Relaxed structures from a DFT study of an adlayer of atomic P on Al/Ir-terminated IrAl(110)

They can include metastable forms and reference structures, such as a clean host or a free molecule. Learned potentials proposed many of the starting structures, and made any amorphous part.

A slab (Al32Ir32P), relaxed in rev-vdW-DF2 with the first 32 atoms held:
65
Lattice="10.4141 0 0 -3.4714 9.8185 0 0 0 22.5" pbc="T T F"
Ir 0.868 1.227 6
Al 3.471 1.227 6
Ir 6.075 1.227 6
Al 8.678 1.227 6
Al 0 3.682 6
Ir 2.603 3.682 6
Al 5.207 3.682 6
Ir 7.81 3.682 6
Ir -0.868 6.136 6
Al 1.736 6.136 6
Ir 4.339 6.136 6
Al 6.943 6.136 6
Al -1.736 8.591 6
Ir 0.868 8.591 6
Al 3.471 8.591 6
Ir 6.075 8.591 6
Al 0 0 8.126
Ir 2.603 0 8.126
Al 5.207 0 8.126
Ir 7.81 0 8.126
Ir -0.868 2.455 8.126
Al 1.736 2.455 8.126
Ir 4.339 2.455 8.126
Al 6.943 2.455 8.126
Al -1.736 4.909 8.126
Ir 0.868 4.909 8.126
Al 3.471 4.909 8.126
Ir 6.075 4.909 8.126
Ir -2.603 7.364 8.126
Al 0 7.364 8.126
Ir 2.603 7.364 8.126
Al 5.207 7.364 8.126
Ir 0.868 1.227 10.2
Ir 6.075 1.227 10.204
Ir 2.563 3.71 10.226
Ir 7.801 3.669 10.192
Ir -0.868 6.136 10.203
Ir 4.339 6.136 10.2
Ir 0.877 8.604 10.192
Ir 6.115 8.563 10.226
Al 8.677 1.203 10.255
Al 3.473 1.251 10.255
Al -0.013 3.683 10.299
Al 5.185 3.672 10.255
Al 1.731 6.148 10.299
Al 6.948 6.125 10.299
Al -1.723 8.59 10.299
Al 3.494 8.6 10.255
Ir 2.622 0.085 12.266
Ir 9.527 2.369 12.266
Ir 4.31 2.475 12.278
Ir 6 4.863 12.266
Ir 0.784 4.968 12.337
Ir -2.519 7.304 12.337
Ir 2.678 7.41 12.266
Ir 4.368 9.798 12.277
Al 1.706 2.51 12.513
Al 8.508 4.669 12.473
Al 3.409 4.918 12.513
Al 5.269 7.355 12.513
Al 0.169 7.604 12.473
Al -3.442 9.763 12.513
Al 5.253 0.065 12.552
Al 6.897 2.39 12.552
P -0.867 6.136 13.948

A slab (Al32Ir32P4), relaxed in rev-vdW-DF2 with the first 32 atoms held:
68
Lattice="10.4141 0 0 -3.4714 9.8185 0 0 0 22.5" pbc="T T F"
Ir 0.868 1.227 6
Al 3.471 1.227 6
Ir 6.075 1.227 6
Al 8.678 1.227 6
Al 0 3.682 6
Ir 2.603 3.682 6
Al 5.207 3.682 6
Ir 7.81 3.682 6
Ir -0.868 6.136 6
Al 1.736 6.136 6
Ir 4.339 6.136 6
Al 6.943 6.136 6
Al -1.736 8.591 6
Ir 0.868 8.591 6
Al 3.471 8.591 6
Ir 6.075 8.591 6
Al 0 0 8.126
Ir 2.603 0 8.126
Al 5.207 0 8.126
Ir 7.81 0 8.126
Ir -0.868 2.455 8.126
Al 1.736 2.455 8.126
Ir 4.339 2.455 8.126
Al 6.943 2.455 8.126
Al -1.736 4.909 8.126
Ir 0.868 4.909 8.126
Al 3.471 4.909 8.126
Ir 6.075 4.909 8.126
Ir -2.603 7.364 8.126
Al 0 7.364 8.126
Ir 2.603 7.364 8.126
Al 5.207 7.364 8.126
Ir 0.855 1.211 10.239
Ir 6.086 1.245 10.189
Ir 2.614 3.699 10.24
Ir 7.798 3.666 10.189
Ir 4.326 6.12 10.239
Ir -0.857 6.154 10.189
Ir 0.855 8.575 10.189
Ir 6.086 8.608 10.24
Al 3.445 1.246 10.282
Al 8.684 1.223 10.296
Al 0.025 3.665 10.282
Al 5.199 3.687 10.296
Al 1.741 6.133 10.296
Al 6.916 6.155 10.282
Al -1.743 8.596 10.296
Al 3.496 8.574 10.282
Al 5.205 0.002 12.164
Al 8.676 4.911 12.164
Ir 2.601 0.05 12.39
Ir 4.292 2.44 12.391
Ir -0.824 2.472 12.39
Ir 0.866 4.863 12.391
Ir 6.072 4.959 12.39
Ir 7.763 7.349 12.391
Ir 2.647 7.381 12.39
Ir 4.337 9.772 12.391
Al 1.734 2.456 12.504
Al 6.941 2.456 12.489
Al -0.002 7.365 12.489
Al 5.205 7.366 12.504
Al 10.412 0.002 12.61
Al 3.469 4.911 12.61
P 4.138 0.754 14.149
P -0.673 4.156 14.149
P 7.609 5.663 14.149
P 2.798 9.065 14.149

A slab (Al32Ir32P4), relaxed in rev-vdW-DF2 with the first 32 atoms held:
68
Lattice="10.4141 0 0 -3.4714 9.8185 0 0 0 22.5" pbc="T T F"
Ir 0.868 1.227 6
Al 3.471 1.227 6
Ir 6.075 1.227 6
Al 8.678 1.227 6
Al 0 3.682 6
Ir 2.603 3.682 6
Al 5.207 3.682 6
Ir 7.81 3.682 6
Ir -0.868 6.136 6
Al 1.736 6.136 6
Ir 4.339 6.136 6
Al 6.943 6.136 6
Al -1.736 8.591 6
Ir 0.868 8.591 6
Al 3.471 8.591 6
Ir 6.075 8.591 6
Al 0 0 8.126
Ir 2.603 0 8.126
Al 5.207 0 8.126
Ir 7.81 0 8.126
Ir -0.868 2.455 8.126
Al 1.736 2.455 8.126
Ir 4.339 2.455 8.126
Al 6.943 2.455 8.126
Al -1.736 4.909 8.126
Ir 0.868 4.909 8.126
Al 3.471 4.909 8.126
Ir 6.075 4.909 8.126
Ir -2.603 7.364 8.126
Al 0 7.364 8.126
Ir 2.603 7.364 8.126
Al 5.207 7.364 8.126
Ir 0.867 1.228 10.244
Al 3.47 1.228 10.243
Ir 6.074 1.228 10.243
Al 8.678 1.228 10.243
Ir 2.602 3.683 10.244
Ir 7.809 3.683 10.243
Ir -0.869 6.137 10.243
Al 1.735 6.137 10.243
Ir 4.338 6.137 10.244
Al 6.942 6.137 10.242
Ir 0.867 8.592 10.243
Ir 6.074 8.592 10.244
Al -0.001 3.683 10.268
Al 5.206 3.683 10.268
Al -1.737 8.592 10.268
Al 3.47 8.592 10.268
Al 5.121 0.061 12.444
Al 10.328 0.061 12.445
Al 1.818 2.396 12.445
Al 7.025 2.396 12.444
Ir -0.825 2.52 12.402
Ir 4.382 2.52 12.402
Ir 0.82 4.846 12.401
Ir 6.027 4.846 12.402
Al 3.385 4.97 12.445
Al 8.592 4.97 12.444
Al 0.082 7.305 12.444
Al 5.289 7.306 12.445
Ir -2.56 7.429 12.402
Ir 2.647 7.429 12.402
Ir -0.915 9.755 12.402
Ir 4.292 9.756 12.401
P -0.003 3.684 14.208
P 5.207 3.682 14.208
P -1.735 8.591 14.208
P 3.468 8.594 14.208

A slab (Al32Ir32P4), relaxed in rev-vdW-DF2 with the first 32 atoms held:
68
Lattice="10.4141 0 0 -3.4714 9.8185 0 0 0 22.5" pbc="T T F"
Ir 0.868 1.227 6
Al 3.471 1.227 6
Ir 6.075 1.227 6
Al 8.678 1.227 6
Al 0 3.682 6
Ir 2.603 3.682 6
Al 5.207 3.682 6
Ir 7.81 3.682 6
Ir -0.868 6.136 6
Al 1.736 6.136 6
Ir 4.339 6.136 6
Al 6.943 6.136 6
Al -1.736 8.591 6
Ir 0.868 8.591 6
Al 3.471 8.591 6
Ir 6.075 8.591 6
Al 0 0 8.126
Ir 2.603 0 8.126
Al 5.207 0 8.126
Ir 7.81 0 8.126
Ir -0.868 2.455 8.126
Al 1.736 2.455 8.126
Ir 4.339 2.455 8.126
Al 6.943 2.455 8.126
Al -1.736 4.909 8.126
Ir 0.868 4.909 8.126
Al 3.471 4.909 8.126
Ir 6.075 4.909 8.126
Ir -2.603 7.364 8.126
Al 0 7.364 8.126
Ir 2.603 7.364 8.126
Al 5.207 7.364 8.126
Ir 0.873 1.214 10.209
Ir 6.066 1.244 10.228
Ir 2.598 3.695 10.209
Ir 7.82 3.665 10.228
Ir -0.863 6.124 10.209
Ir 4.33 6.153 10.228
Ir 0.862 8.604 10.209
Ir 6.084 8.574 10.228
Al 3.494 1.219 10.277
Al 8.669 1.224 10.288
Al -0.023 3.69 10.278
Al 5.215 3.685 10.289
Al 1.758 6.13 10.277
Al 6.934 6.133 10.289
Al -1.758 8.599 10.277
Al 3.48 8.595 10.288
Al 1.736 2.455 12.198
Al 0 7.364 12.199
Ir 7.811 0 12.305
Ir 6.074 4.909 12.305
Ir 4.335 2.361 12.394
Ir -0.864 2.548 12.394
Ir 2.599 7.273 12.393
Ir -2.6 7.455 12.393
Ir 2.602 0 12.467
Al 10.356 0.06 12.491
Al 3.529 4.849 12.49
Ir 0.869 4.91 12.466
Al 8.619 4.969 12.49
Al 1.795 9.759 12.492
Al 6.942 2.454 12.58
Al 5.207 7.364 12.58
P 2.824 1.746 14.204
P 0.646 3.163 14.203
P 1.09 6.656 14.204
P -1.09 8.072 14.204

A slab (Al32Ir32P6), relaxed in rev-vdW-DF2 with the first 32 atoms held:
70
Lattice="10.4141 0 0 -3.4714 9.8185 0 0 0 22.5" pbc="T T F"
Ir 0.868 1.227 6
Al 3.471 1.227 6
Ir 6.075 1.227 6
Al 8.678 1.227 6
Al 0 3.682 6
Ir 2.603 3.682 6
Al 5.207 3.682 6
Ir 7.81 3.682 6
Ir -0.868 6.136 6
Al 1.736 6.136 6
Ir 4.339 6.136 6
Al 6.943 6.136 6
Al -1.736 8.591 6
Ir 0.868 8.591 6
Al 3.471 8.591 6
Ir 6.075 8.591 6
Al 0 0 8.126
Ir 2.603 0 8.126
Al 5.207 0 8.126
Ir 7.81 0 8.126
Ir -0.868 2.455 8.126
Al 1.736 2.455 8.126
Ir 4.339 2.455 8.126
Al 6.943 2.455 8.126
Al -1.736 4.909 8.126
Ir 0.868 4.909 8.126
Al 3.471 4.909 8.126
Ir 6.075 4.909 8.126
Ir -2.603 7.364 8.126
Al 0 7.364 8.126
Ir 2.603 7.364 8.126
Al 5.207 7.364 8.126
Ir 0.844 1.23 10.22
Ir 6.075 1.229 10.237
Ir 2.627 3.68 10.22
Ir 7.809 3.681 10.237
Ir 4.349 6.115 10.22
Ir 6.064 8.613 10.22
Al 3.481 1.208 10.266
Al 8.688 1.22 10.265
Al -0.011 3.702 10.266
Al 5.196 3.69 10.265
Al 1.728 6.142 10.305
Al 6.964 6.134 10.266
Ir -0.858 6.152 10.252
Al -1.73 8.587 10.305
Ir 0.856 8.576 10.252
Al 3.449 8.595 10.266
Al 1.734 2.456 12.206
Al 6.941 2.456 12.224
Al 5.206 7.365 12.206
Ir 2.689 0.059 12.397
Ir 0.78 4.852 12.397
Al 3.39 4.966 12.448
Ir 7.783 7.264 12.397
Ir 2.628 7.466 12.397
Al -3.393 9.763 12.448
Al 5.209 0.006 12.481
Ir 7.837 0.019 12.482
Ir 9.537 2.423 12.481
Ir 4.345 2.488 12.482
Ir 6.045 4.892 12.482
Al 8.673 4.905 12.481
Al -0.001 7.365 12.573
P 2.749 1.678 14.221
P 0.718 3.232 14.221
P 6.277 6.666 14.221
P 4.134 8.063 14.221
P 7.982 1.72 14.251
P 5.9 3.192 14.252

A slab (Al32Ir32P6), relaxed in rev-vdW-DF2 with the first 32 atoms held:
70
Lattice="10.4141 0 0 -3.4714 9.8185 0 0 0 22.5" pbc="T T F"
Ir 0.868 1.227 6
Al 3.471 1.227 6
Ir 6.075 1.227 6
Al 8.678 1.227 6
Al 0 3.682 6
Ir 2.603 3.682 6
Al 5.207 3.682 6
Ir 7.81 3.682 6
Ir -0.868 6.136 6
Al 1.736 6.136 6
Ir 4.339 6.136 6
Al 6.943 6.136 6
Al -1.736 8.591 6
Ir 0.868 8.591 6
Al 3.471 8.591 6
Ir 6.075 8.591 6
Al 0 0 8.126
Ir 2.603 0 8.126
Al 5.207 0 8.126
Ir 7.81 0 8.126
Ir -0.868 2.455 8.126
Al 1.736 2.455 8.126
Ir 4.339 2.455 8.126
Al 6.943 2.455 8.126
Al -1.736 4.909 8.126
Ir 0.868 4.909 8.126
Al 3.471 4.909 8.126
Ir 6.075 4.909 8.126
Ir -2.603 7.364 8.126
Al 0 7.364 8.126
Ir 2.603 7.364 8.126
Al 5.207 7.364 8.126
Ir 6.083 1.24 10.203
Ir 7.802 3.669 10.203
Ir -0.865 6.14 10.2
Ir 0.865 8.588 10.2
Ir 0.875 1.209 10.277
Al 3.452 1.24 10.259
Al 8.685 1.222 10.282
Al 0.019 3.669 10.258
Ir 2.596 3.7 10.276
Al 5.2 3.687 10.282
Al 1.748 6.128 10.275
Ir 4.319 6.137 10.276
Al 6.924 6.15 10.259
Al -1.749 8.6 10.275
Al 3.489 8.578 10.259
Ir 6.094 8.59 10.276
Al -1.728 4.921 12.201
Al 0 7.364 12.224
Al 1.727 9.807 12.201
Ir 4.264 2.398 12.37
Ir -0.793 2.511 12.37
Al 6.942 2.455 12.412
Ir 6.103 4.999 12.37
Ir 4.31 9.728 12.37
Ir 2.531 0.011 12.52
Ir 0.939 4.899 12.519
Ir 2.637 7.299 12.519
Ir 7.776 7.428 12.519
Al 10.331 0.058 12.58
Al 1.736 2.455 12.566
Al 3.554 4.851 12.58
Al 5.207 7.364 12.566
P 4.191 0.874 14.207
P -0.721 4.036 14.207
P 7.516 5.575 14.207
P 2.897 9.152 14.207
P 1.119 6.573 14.255
P -1.119 8.155 14.256

A slab (Al32Ir32P6), relaxed in rev-vdW-DF2 with the first 32 atoms held:
70
Lattice="10.4141 0 0 -3.4714 9.8185 0 0 0 22.5" pbc="T T F"
Ir 0.868 1.227 6
Al 3.471 1.227 6
Ir 6.075 1.227 6
Al 8.678 1.227 6
Al 0 3.682 6
Ir 2.603 3.682 6
Al 5.207 3.682 6
Ir 7.81 3.682 6
Ir -0.868 6.136 6
Al 1.736 6.136 6
Ir 4.339 6.136 6
Al 6.943 6.136 6
Al -1.736 8.591 6
Ir 0.868 8.591 6
Al 3.471 8.591 6
Ir 6.075 8.591 6
Al 0 0 8.126
Ir 2.603 0 8.126
Al 5.207 0 8.126
Ir 7.81 0 8.126
Ir -0.868 2.455 8.126
Al 1.736 2.455 8.126
Ir 4.339 2.455 8.126
Al 6.943 2.455 8.126
Al -1.736 4.909 8.126
Ir 0.868 4.909 8.126
Al 3.471 4.909 8.126
Ir 6.075 4.909 8.126
Ir -2.603 7.364 8.126
Al 0 7.364 8.126
Ir 2.603 7.364 8.126
Al 5.207 7.364 8.126
Ir 6.075 1.213 10.214
Ir 7.781 3.691 10.206
Ir 4.347 6.119 10.216
Al 6.941 6.109 10.248
Ir 0.876 8.607 10.21
Al 3.477 8.608 10.245
Ir 0.891 1.235 10.257
Al 3.465 1.247 10.3
Al 8.703 1.218 10.265
Al -0.005 3.687 10.305
Ir 2.569 3.689 10.27
Al 5.161 3.683 10.263
Al 1.732 6.139 10.278
Ir -0.902 6.159 10.261
Al -1.721 8.592 10.274
Ir 6.109 8.58 10.25
Al 6.917 2.438 12.206
Al 5.21 7.363 12.214
Ir 2.668 7.505 12.338
Ir 9.531 2.355 12.38
Ir 4.317 2.57 12.396
Al 8.621 4.745 12.401
Ir 0.814 4.995 12.384
Al 0.187 7.466 12.361
Ir -0.956 9.728 12.413
Ir 7.814 0.009 12.479
Al 5.149 0.085 12.459
Ir 6.034 4.917 12.458
Al 3.365 4.974 12.495
Ir 7.802 7.267 12.535
Al 6.932 9.812 12.467
Al 1.708 2.487 12.575
P 8.04 1.764 14.211
P 5.856 3.165 14.21
P -0.691 6.121 14.171
P 4.072 8.082 14.215
P 6.13 6.581 14.259
P -1.309 8.37 14.294

A slab (Al32Ir32P6), relaxed in rev-vdW-DF2 with the first 32 atoms held:
70
Lattice="10.4141 0 0 -3.4714 9.8185 0 0 0 22.5" pbc="T T F"
Ir 0.868 1.227 6
Al 3.471 1.227 6
Ir 6.075 1.227 6
Al 8.678 1.227 6
Al 0 3.682 6
Ir 2.603 3.682 6
Al 5.207 3.682 6
Ir 7.81 3.682 6
Ir -0.868 6.136 6
Al 1.736 6.136 6
Ir 4.339 6.136 6
Al 6.943 6.136 6
Al -1.736 8.591 6
Ir 0.868 8.591 6
Al 3.471 8.591 6
Ir 6.075 8.591 6
Al 0 0 8.126
Ir 2.603 0 8.126
Al 5.207 0 8.126
Ir 7.81 0 8.126
Ir -0.868 2.455 8.126
Al 1.736 2.455 8.126
Ir 4.339 2.455 8.126
Al 6.943 2.455 8.126
Al -1.736 4.909 8.126
Ir 0.868 4.909 8.126
Al 3.471 4.909 8.126
Ir 6.075 4.909 8.126
Ir -2.603 7.364 8.126
Al 0 7.364 8.126
Ir 2.603 7.364 8.126
Al 5.207 7.364 8.126
Ir 6.071 1.232 10.184
Ir 7.807 3.675 10.185
Ir -0.901 6.143 10.235
Ir 4.334 6.138 10.239
Ir 0.863 8.611 10.198
Ir 0.899 1.221 10.284
Al 8.7 1.203 10.264
Al 3.462 1.257 10.271
Al -0.001 3.692 10.293
Ir 2.588 3.684 10.3
Al 5.166 3.688 10.255
Al 1.738 6.137 10.271
Al 6.917 6.11 10.255
Al -1.724 8.595 10.265
Al 3.513 8.594 10.256
Ir 6.095 8.579 10.294
Al 5.232 0.042 12.204
Al 6.913 2.425 12.201
Ir 5.939 4.848 12.35
Ir 2.741 7.438 12.345
Al 0.193 7.464 12.344
Ir 9.527 2.359 12.361
Al 8.551 4.772 12.38
Ir 0.811 5.002 12.361
Ir -2.545 7.36 12.387
Ir 4.219 2.477 12.528
Ir -0.891 9.812 12.535
Ir 4.404 9.779 12.53
Al 6.945 9.797 12.52
Al 1.636 2.552 12.598
Al 3.373 4.974 12.578
Al 5.287 7.301 12.554
P -0.822 6.161 14.111
P 4.147 0.776 14.248
P 8.117 1.792 14.203
P 5.906 3.344 14.197
P 2.797 8.942 14.198
P -1.586 8.359 14.314

A slab (Al32Ir32P8), relaxed in rev-vdW-DF2 with the first 32 atoms held:
72
Lattice="10.4141 0 0 -3.4714 9.8185 0 0 0 22.5" pbc="T T F"
Ir 0.868 1.227 6
Al 3.471 1.227 6
Ir 6.075 1.227 6
Al 8.678 1.227 6
Al 0 3.682 6
Ir 2.603 3.682 6
Al 5.207 3.682 6
Ir 7.81 3.682 6
Ir -0.868 6.136 6
Al 1.736 6.136 6
Ir 4.339 6.136 6
Al 6.943 6.136 6
Al -1.736 8.591 6
Ir 0.868 8.591 6
Al 3.471 8.591 6
Ir 6.075 8.591 6
Al 0 0 8.126
Ir 2.603 0 8.126
Al 5.207 0 8.126
Ir 7.81 0 8.126
Ir -0.868 2.455 8.126
Al 1.736 2.455 8.126
Ir 4.339 2.455 8.126
Al 6.943 2.455 8.126
Al -1.736 4.909 8.126
Ir 0.868 4.909 8.126
Al 3.471 4.909 8.126
Ir 6.075 4.909 8.126
Ir -2.603 7.364 8.126
Al 0 7.364 8.126
Ir 2.603 7.364 8.126
Al 5.207 7.364 8.126
Ir 0.867 1.227 10.252
Al 3.48 1.221 10.257
Ir 6.074 1.227 10.252
Al 8.687 1.221 10.257
Al -0.01 3.689 10.257
Ir 2.604 3.683 10.252
Al 5.198 3.688 10.258
Ir 7.81 3.683 10.252
Ir -0.869 6.136 10.252
Al 1.744 6.13 10.257
Ir 4.338 6.136 10.252
Al 6.952 6.13 10.257
Al -1.745 8.598 10.257
Ir 0.868 8.592 10.252
Al 3.462 8.598 10.257
Ir 6.075 8.592 10.252
Al 1.734 2.455 12.228
Al 6.942 2.455 12.228
Al 0 7.364 12.229
Al 5.207 7.364 12.229
Al -0.001 0 12.43
Al 5.207 0 12.43
Al -1.736 4.91 12.43
Al 3.471 4.91 12.43
Ir 2.604 0.001 12.494
Ir 7.81 0 12.494
Ir -0.869 2.455 12.493
Ir 4.338 2.454 12.494
Ir 0.867 4.91 12.493
Ir 6.074 4.909 12.494
Ir -2.604 7.364 12.494
Ir 2.603 7.364 12.494
P 2.756 1.733 14.26
P 7.964 1.732 14.261
P 0.715 3.177 14.26
P 5.919 3.177 14.26
P 1.021 6.641 14.261
P 6.229 6.641 14.261
P -1.022 8.087 14.26
P 4.184 8.087 14.261

A slab (Al32Ir32P8), relaxed in rev-vdW-DF2 with the first 32 atoms held:
72
Lattice="10.4141 0 0 -3.4714 9.8185 0 0 0 22.5" pbc="T T F"
Ir 0.868 1.227 6
Al 3.471 1.227 6
Ir 6.075 1.227 6
Al 8.678 1.227 6
Al 0 3.682 6
Ir 2.603 3.682 6
Al 5.207 3.682 6
Ir 7.81 3.682 6
Ir -0.868 6.136 6
Al 1.736 6.136 6
Ir 4.339 6.136 6
Al 6.943 6.136 6
Al -1.736 8.591 6
Ir 0.868 8.591 6
Al 3.471 8.591 6
Ir 6.075 8.591 6
Al 0 0 8.126
Ir 2.603 0 8.126
Al 5.207 0 8.126
Ir 7.81 0 8.126
Ir -0.868 2.455 8.126
Al 1.736 2.455 8.126
Ir 4.339 2.455 8.126
Al 6.943 2.455 8.126
Al -1.736 4.909 8.126
Ir 0.868 4.909 8.126
Al 3.471 4.909 8.126
Ir 6.075 4.909 8.126
Ir -2.603 7.364 8.126
Al 0 7.364 8.126
Ir 2.603 7.364 8.126
Al 5.207 7.364 8.126
Ir 0.882 1.223 10.245
Al 3.491 1.248 10.245
Ir 6.084 1.214 10.247
Al 8.698 1.206 10.24
Ir 7.797 3.7 10.223
Ir -0.878 6.144 10.239
Al 1.755 6.122 10.243
Ir 4.361 6.12 10.247
Al -0.003 3.667 10.271
Ir 2.61 3.655 10.27
Al 5.202 3.681 10.264
Al 6.973 6.128 10.274
Al -1.739 8.591 10.262
Ir 0.88 8.591 10.253
Al 3.471 8.581 10.264
Ir 6.095 8.575 10.25
Al 6.96 2.434 12.218
Al 5.253 7.334 12.223
Ir 2.644 0.109 12.328
Al 0.011 7.386 12.262
Ir 9.493 2.298 12.36
Al -1.635 4.811 12.409
Ir 0.966 4.95 12.355
Ir 4.383 2.432 12.521
Al 1.58 2.514 12.47
Al 3.51 4.857 12.455
Ir 6.134 4.896 12.496
Ir -2.525 7.345 12.528
Ir 2.647 7.312 12.467
Al -3.409 9.781 12.46
Al 1.829 9.79 12.483
Ir 4.367 9.751 12.486
P 8.065 1.705 14.221
P 1.105 6.368 14.249
P 4.185 8.056 14.245
P 2.907 1.674 14.325
P 5.982 3.164 14.259
P 6.243 6.616 14.26
P 0.311 9.44 14.419
P -0.957 7.519 14.546

A slab (Al32Ir32P8), relaxed in rev-vdW-DF2 with the first 32 atoms held:
72
Lattice="10.4141 0 0 -3.4714 9.8185 0 0 0 22.5" pbc="T T F"
Ir 0.868 1.227 6
Al 3.471 1.227 6
Ir 6.075 1.227 6
Al 8.678 1.227 6
Al 0 3.682 6
Ir 2.603 3.682 6
Al 5.207 3.682 6
Ir 7.81 3.682 6
Ir -0.868 6.136 6
Al 1.736 6.136 6
Ir 4.339 6.136 6
Al 6.943 6.136 6
Al -1.736 8.591 6
Ir 0.868 8.591 6
Al 3.471 8.591 6
Ir 6.075 8.591 6
Al 0 0 8.126
Ir 2.603 0 8.126
Al 5.207 0 8.126
Ir 7.81 0 8.126
Ir -0.868 2.455 8.126
Al 1.736 2.455 8.126
Ir 4.339 2.455 8.126
Al 6.943 2.455 8.126
Al -1.736 4.909 8.126
Ir 0.868 4.909 8.126
Al 3.471 4.909 8.126
Ir 6.075 4.909 8.126
Ir -2.603 7.364 8.126
Al 0 7.364 8.126
Ir 2.603 7.364 8.126
Al 5.207 7.364 8.126
Ir 0.885 1.201 10.235
Ir 6.095 1.246 10.247
Ir 2.583 3.693 10.212
Ir -0.889 6.133 10.249
Al 1.725 6.12 10.231
Ir 4.322 6.139 10.211
Ir 0.867 8.588 10.231
Al 3.483 8.613 10.233
Ir 6.117 8.598 10.23
Al 3.499 1.222 10.28
Al 8.682 1.235 10.316
Al -0.034 3.687 10.273
Al 5.213 3.677 10.312
Ir 7.791 3.674 10.274
Al 6.933 6.108 10.261
Al -1.722 8.612 10.257
Al 1.734 2.45 12.203
Al 5.233 7.356 12.243
Al -0.024 7.369 12.261
Al 5.24 0.019 12.421
Ir 4.328 2.365 12.403
Ir -0.845 2.567 12.412
Al 3.501 4.833 12.384
Ir 6.092 4.984 12.418
Ir 2.599 7.334 12.369
Ir -2.605 7.394 12.354
Ir 4.273 9.726 12.375
Al 10.369 0.065 12.506
Ir 0.882 4.955 12.461
Ir -0.846 9.776 12.504
Al 6.94 2.456 12.586
Al 8.627 4.901 12.584
P 2.813 1.806 14.214
P 0.663 3.188 14.215
P 1.303 6.66 14.245
P 3.951 8.073 14.223
P 5.436 6.252 14.478
P -0.212 8.418 14.53
P -1.713 6.758 14.601
P 6.907 7.928 14.613

A slab (Al32Ir32P8), relaxed in rev-vdW-DF2 with the first 32 atoms held:
72
Lattice="10.4141 0 0 -3.4714 9.8185 0 0 0 22.5" pbc="T T F"
Ir 0.868 1.227 6
Al 3.471 1.227 6
Ir 6.075 1.227 6
Al 8.678 1.227 6
Al 0 3.682 6
Ir 2.603 3.682 6
Al 5.207 3.682 6
Ir 7.81 3.682 6
Ir -0.868 6.136 6
Al 1.736 6.136 6
Ir 4.339 6.136 6
Al 6.943 6.136 6
Al -1.736 8.591 6
Ir 0.868 8.591 6
Al 3.471 8.591 6
Ir 6.075 8.591 6
Al 0 0 8.126
Ir 2.603 0 8.126
Al 5.207 0 8.126
Ir 7.81 0 8.126
Ir -0.868 2.455 8.126
Al 1.736 2.455 8.126
Ir 4.339 2.455 8.126
Al 6.943 2.455 8.126
Al -1.736 4.909 8.126
Ir 0.868 4.909 8.126
Al 3.471 4.909 8.126
Ir 6.075 4.909 8.126
Ir -2.603 7.364 8.126
Al 0 7.364 8.126
Ir 2.603 7.364 8.126
Al 5.207 7.364 8.126
Ir 0.867 1.214 10.249
Ir 6.087 1.23 10.23
Ir 2.578 3.71 10.245
Al 5.18 3.687 10.24
Ir 7.807 3.656 10.218
Ir 4.334 6.109 10.206
Ir 0.865 8.619 10.246
Al 3.479 8.604 10.243
Al 3.49 1.243 10.261
Al 8.709 1.197 10.26
Al -0.019 3.701 10.271
Al 6.946 6.1 10.257
Ir -0.876 6.166 10.285
Al 1.717 6.159 10.278
Ir 6.107 8.567 10.266
Al -1.706 8.591 10.356
Al 6.952 2.423 12.217
Al 1.739 2.481 12.216
Al 5.169 7.327 12.212
Ir 2.66 7.487 12.343
Ir 5.963 4.838 12.448
Al 8.559 4.76 12.368
Al 3.364 4.98 12.441
Al 0.14 7.492 12.389
Al -3.352 9.725 12.416
Ir 7.894 0.002 12.492
Al 5.307 0.059 12.495
Ir 2.835 0.185 12.536
Ir -0.833 2.391 12.488
Ir 4.359 2.541 12.451
Ir 0.734 4.944 12.458
Ir 7.635 7.107 12.55
P -1.452 8.411 14.125
P 8.007 1.715 14.25
P 0.758 3.232 14.243
P 5.912 3.185 14.235
P -0.896 6.187 14.19
P 4.076 8.03 14.237
P 2.861 1.889 14.267
P 6.034 6.511 14.28

A slab (Al32Ir32P10), relaxed in rev-vdW-DF2 with the first 32 atoms held:
74
Lattice="10.4141 0 0 -3.4714 9.8185 0 0 0 22.5" pbc="T T F"
Ir 0.868 1.227 6
Al 3.471 1.227 6
Ir 6.075 1.227 6
Al 8.678 1.227 6
Al 0 3.682 6
Ir 2.603 3.682 6
Al 5.207 3.682 6
Ir 7.81 3.682 6
Ir -0.868 6.136 6
Al 1.736 6.136 6
Ir 4.339 6.136 6
Al 6.943 6.136 6
Al -1.736 8.591 6
Ir 0.868 8.591 6
Al 3.471 8.591 6
Ir 6.075 8.591 6
Al 0 0 8.126
Ir 2.603 0 8.126
Al 5.207 0 8.126
Ir 7.81 0 8.126
Ir -0.868 2.455 8.126
Al 1.736 2.455 8.126
Ir 4.339 2.455 8.126
Al 6.943 2.455 8.126
Al -1.736 4.909 8.126
Ir 0.868 4.909 8.126
Al 3.471 4.909 8.126
Ir 6.075 4.909 8.126
Ir -2.603 7.364 8.126
Al 0 7.364 8.126
Ir 2.603 7.364 8.126
Al 5.207 7.364 8.126
Ir 6.08 1.236 10.242
Ir 2.598 3.673 10.242
Al 1.726 6.124 10.223
Ir 4.349 6.136 10.245
Ir 0.858 8.591 10.245
Al 3.48 8.604 10.223
Ir 0.875 1.22 10.27
Al 3.483 1.22 10.268
Al 8.695 1.219 10.261
Al -0.016 3.69 10.261
Al 5.195 3.69 10.268
Ir 7.804 3.689 10.27
Ir -0.887 6.129 10.264
Al 6.936 6.121 10.251
Al -1.729 8.606 10.251
Ir 6.094 8.599 10.264
Al 1.735 2.455 12.227
Al 6.943 2.454 12.228
Al -0.02 7.37 12.277
Al 5.227 7.358 12.277
Al 5.242 0.018 12.369
Al 3.436 4.892 12.369
Ir -2.604 7.364 12.368
Ir 2.603 7.364 12.359
Al 0.031 0.007 12.499
Ir -0.868 2.455 12.496
Ir 4.339 2.455 12.507
Ir 0.855 4.936 12.474
Ir 6.03 4.937 12.52
Al 8.648 4.902 12.5
Ir -0.823 9.791 12.52
Ir 4.352 9.792 12.474
P 7.986 1.699 14.247
P 0.692 3.209 14.247
P 2.742 1.77 14.262
P 5.937 3.14 14.262
P 1.31 6.663 14.253
P 3.897 8.066 14.253
P 5.405 6.315 14.553
P -1.714 6.764 14.626
P 6.922 7.963 14.626
P -0.198 8.413 14.554
